Relaxed structures: P-3m1 La2O2S(0001) on I41/amd YPO4(100)

6 cells of La2O2S(0001) on 2 of YPO4(100), with [1-100] along [010]; the film is strained by −0.7% and −2.0% in the plane and +1.3% along its normal. The learned potential PET-MAD placed the film on the substrate, for up to three pairs of terminations. DFT then relaxed up to 6 Å on each side of the interface, with the rest of the substrate held and the rest of the film rigid, and the same atoms of each slab alone.

The interface (36 La, 132 O, 24 P, 18 S and 24 Y atoms), relaxed in r2SCAN+rVV10:
234
Lattice="0 6.8611 0 -12.0437 0 0 0 0 53.76" pbc="T T F"
O -6.538 0 6.792
O -0.516 0 6.792
O -7.014 3.429 6.792
O -0.992 3.429 6.792
P -7.546 0 7.913
P -1.524 0 7.913
O -8.552 1.186 7.903
O -2.53 1.186 7.903
O -11.021 2.244 7.902
O -4.999 2.244 7.902
P -12.027 3.431 7.912
P -6.005 3.431 7.912
O -11.023 4.618 7.899
O -5.001 4.618 7.899
O -8.551 5.674 7.9
O -2.529 5.674 7.9
Y -10.633 0 8.034
Y -4.612 0 8.034
Y -8.941 3.431 8.036
Y -2.919 3.431 8.036
O -6.895 3.432 9.202
O -0.873 3.432 9.202
O -6.655 6.86 9.201
O -0.633 6.86 9.201
O -9.563 3.433 10.219
O -3.541 3.433 10.219
O -10.011 6.859 10.219
O -3.989 6.859 10.219
P -9.042 0 11.419
Y -6.04 0.001 11.416
P -3.02 0 11.419
Y -0.018 0.001 11.416
O -8.088 1.206 11.421
O -2.066 1.206 11.421
O -11.485 2.226 11.421
O -5.463 2.226 11.421
P -10.53 3.431 11.421
Y -7.51 3.432 11.415
P -4.508 3.431 11.421
Y -1.488 3.432 11.415
O -11.486 4.636 11.424
O -5.464 4.636 11.424
O -8.086 5.656 11.423
O -2.064 5.656 11.423
O -9.989 0 12.63
O -3.967 0 12.63
O -9.582 3.431 12.63
O -3.56 3.431 12.63
O -6.571 0 13.654
O -0.549 0 13.654
O -6.978 3.431 13.654
O -0.956 3.431 13.654
Y -10.538 0 14.857
P -7.527 0 14.857
Y -4.516 0 14.857
P -1.505 0 14.857
O -8.484 1.204 14.857
O -2.462 1.204 14.857
O -11.087 2.227 14.857
O -5.065 2.227 14.857
Y -9.033 3.431 14.857
P -6.022 3.431 14.857
Y -3.011 3.431 14.857
P 0 3.431 14.857
O -11.087 4.634 14.857
O -5.065 4.634 14.857
O -8.484 5.658 14.857
O -2.462 5.658 14.857
O -6.571 0 16.061
O -0.549 0 16.061
O -6.978 3.431 16.061
O -0.956 3.431 16.061
O -9.989 0 17.084
O -3.967 0 17.084
O -9.582 3.431 17.084
O -3.56 3.431 17.084
P -9.033 0 18.288
Y -6.022 0 18.288
P -3.011 0 18.288
Y 0 0 18.288
O -8.076 1.204 18.288
O -2.054 1.204 18.288
O -11.495 2.227 18.288
O -5.473 2.227 18.288
P -10.538 3.431 18.288
Y -7.527 3.431 18.288
P -4.516 3.431 18.288
Y -1.505 3.431 18.288
O -11.495 4.634 18.288
O -5.473 4.634 18.288
O -8.076 5.658 18.288
O -2.054 5.658 18.288
O -9.989 0 19.491
O -3.967 0 19.491
O -9.582 3.431 19.491
O -3.56 3.431 19.491
O -6.571 0 20.515
O -0.549 0 20.515
O -6.978 3.431 20.515
O -0.956 3.431 20.515
Y -10.543 0.004 21.714
P -7.532 0.001 21.715
P -1.501 0 21.73
O -8.483 1.209 21.711
O -2.475 1.199 21.731
O -11.079 2.228 21.707
O -5.061 2.226 21.734
P -12.038 3.431 21.715
Y -9.028 3.435 21.714
P -6.026 3.431 21.73
Y -3.006 3.427 21.725
O -11.088 4.639 21.711
O -5.053 4.63 21.731
O -8.491 5.659 21.708
O -2.466 5.656 21.735
Y -4.521 6.857 21.725
O -0.552 0.011 22.937
O -6.975 3.442 22.937
O -0.954 3.422 22.919
O -6.573 6.854 22.918
O -9.974 0.023 23.906
O -9.598 3.452 23.907
O -3.564 3.382 24.025
O -3.963 6.813 24.026
P -10.527 3.417 25.127
O -8.083 5.636 25.145
P -9.043 6.846 25.125
O -8.075 1.184 25.181
O -2.072 1.198 25.206
O -11.485 2.205 25.151
O -5.532 2.195 25.166
Y -7.551 3.429 25.218
P -4.553 3.379 25.195
Y -1.496 3.413 25.164
O -11.497 4.614 25.179
O -5.454 4.629 25.207
O -1.994 5.626 25.166
Y -6.032 6.844 25.163
P -2.974 6.81 25.195
Y -12.019 6.859 25.218
O -9.558 3.328 26.309
O -10.011 6.753 26.308
O -3.736 3.357 26.502
O -3.79 6.788 26.503
O -1.183 3.239 27.298
O -6.345 6.669 27.297
O -0.571 0.329 27.44
O -6.955 3.759 27.44
La -2.468 1.625 28.136
La -5.059 5.055 28.134
La -10.779 1.882 28.306
La -8.793 5.312 28.306
O -8.846 0.76 28.372
O -10.726 4.19 28.374
La -6.904 1.681 28.602
La -0.624 5.112 28.603
S -4.639 2.824 30.14
S -2.888 6.255 30.14
S -0.836 2.763 30.389
S -6.691 6.193 30.389
S -8.743 2.984 30.452
S -10.827 6.415 30.451
La -8.793 0.587 32.302
La -4.766 0.568 32.3
La -0.745 0.577 32.326
La -10.779 4.018 32.302
La -6.782 4.007 32.325
La -2.761 3.999 32.3
O -10.789 1.71 32.959
O -6.774 1.71 32.959
O -2.76 1.71 32.959
O -8.782 5.141 32.959
O -4.767 5.141 32.959
O -0.752 5.141 32.959
O -8.782 0.582 34.754
O -4.767 0.582 34.754
O -0.753 0.582 34.754
O -10.789 4.013 34.754
O -6.775 4.013 34.754
O -2.76 4.013 34.754
La -10.789 1.72 35.403
La -6.774 1.72 35.403
La -2.76 1.72 35.403
La -8.782 5.15 35.403
La -4.767 5.15 35.403
La -0.753 5.15 35.403
S -8.782 2.862 37.366
S -4.767 2.862 37.366
S -0.752 2.862 37.366
S -10.789 6.293 37.366
S -6.774 6.293 37.366
S -2.76 6.293 37.366
La -8.782 0.573 39.33
La -4.767 0.573 39.33
La -0.752 0.573 39.33
La -10.789 4.004 39.33
La -6.774 4.004 39.33
La -2.76 4.004 39.33
O -10.789 1.71 39.977
O -6.774 1.71 39.977
O -2.76 1.71 39.977
O -8.782 5.141 39.977
O -4.767 5.141 39.977
O -0.752 5.141 39.977
O -8.782 0.582 41.773
O -4.767 0.582 41.773
O -0.753 0.582 41.773
O -10.789 4.013 41.773
O -6.775 4.013 41.773
O -2.76 4.013 41.773
La -10.795 1.714 42.418
La -6.781 1.714 42.418
La -2.766 1.714 42.418
La -8.788 5.145 42.418
La -4.774 5.145 42.418
La -0.759 5.145 42.418
S -8.786 2.859 44.392
S -4.771 2.859 44.392
S -0.757 2.859 44.392
S -10.793 6.29 44.392
S -6.779 6.29 44.392
S -2.764 6.29 44.392
La -8.787 0.569 46.376
La -4.773 0.569 46.376
La -0.758 0.569 46.376
La -10.794 3.999 46.376
La -6.78 3.999 46.376
La -2.765 3.999 46.376
O -10.794 1.707 46.966
O -6.779 1.707 46.966
O -2.764 1.707 46.966
O -8.786 5.138 46.966
O -4.772 5.138 46.966
O -0.757 5.138 46.966

The strained slab of P-3m1 La2O2S(0001) alone (36 La, 36 O and 18 S atoms), relaxed in r2SCAN+rVV10:
90
Lattice="0 6.8611 0 -12.0437 0 0 0 0 33.6" pbc="T T F"
O -8.78 0.589 7.221
O -4.766 0.588 7.221
O -0.751 0.589 7.221
O -10.787 4.019 7.221
O -6.772 4.019 7.221
O -2.758 4.019 7.221
La -10.788 1.729 7.814
La -6.773 1.729 7.814
La -2.759 1.729 7.813
La -8.781 5.16 7.814
La -4.766 5.16 7.814
La -0.751 5.159 7.814
S -8.78 2.871 9.778
S -4.766 2.871 9.778
S -0.751 2.871 9.778
S -10.788 6.301 9.778
S -6.773 6.301 9.778
S -2.759 6.301 9.778
La -8.781 0.582 11.742
La -4.766 0.582 11.742
La -0.752 0.581 11.742
La -10.788 4.012 11.742
La -6.773 4.012 11.742
La -2.759 4.012 11.742
O -10.788 1.715 12.393
O -6.773 1.715 12.393
O -2.759 1.715 12.393
O -8.78 5.146 12.393
O -4.766 5.146 12.393
O -0.751 5.146 12.393
O -8.78 0.587 14.189
O -4.766 0.587 14.189
O -0.751 0.587 14.189
O -10.788 4.018 14.189
O -6.773 4.018 14.189
O -2.759 4.018 14.189
La -10.788 1.724 14.838
La -6.773 1.724 14.838
La -2.759 1.724 14.838
La -8.78 5.155 14.838
La -4.766 5.155 14.838
La -0.751 5.155 14.838
S -8.78 2.867 16.801
S -4.766 2.867 16.801
S -0.751 2.867 16.801
S -10.788 6.297 16.801
S -6.773 6.297 16.801
S -2.759 6.297 16.801
La -8.78 0.578 18.764
La -4.766 0.578 18.764
La -0.751 0.578 18.764
La -10.788 4.009 18.764
La -6.773 4.009 18.764
La -2.759 4.009 18.764
O -10.788 1.715 19.412
O -6.773 1.715 19.412
O -2.759 1.715 19.412
O -8.78 5.146 19.412
O -4.766 5.146 19.412
O -0.751 5.146 19.412
O -8.78 0.587 21.208
O -4.766 0.587 21.208
O -0.751 0.587 21.208
O -10.788 4.018 21.208
O -6.773 4.018 21.208
O -2.759 4.018 21.208
La -10.794 1.719 21.853
La -6.779 1.719 21.853
La -2.765 1.719 21.853
La -8.787 5.149 21.853
La -4.772 5.149 21.853
La -0.758 5.149 21.853
S -8.785 2.864 23.827
S -4.77 2.864 23.827
S -0.756 2.864 23.827
S -10.792 6.295 23.827
S -6.777 6.295 23.827
S -2.763 6.295 23.827
La -8.786 0.574 25.81
La -4.771 0.574 25.81
La -0.757 0.574 25.81
La -10.793 4.004 25.81
La -6.779 4.004 25.81
La -2.764 4.004 25.81
O -10.792 1.712 26.401
O -6.778 1.712 26.401
O -2.763 1.712 26.401
O -8.785 5.143 26.401
O -4.771 5.143 26.401
O -0.756 5.143 26.401
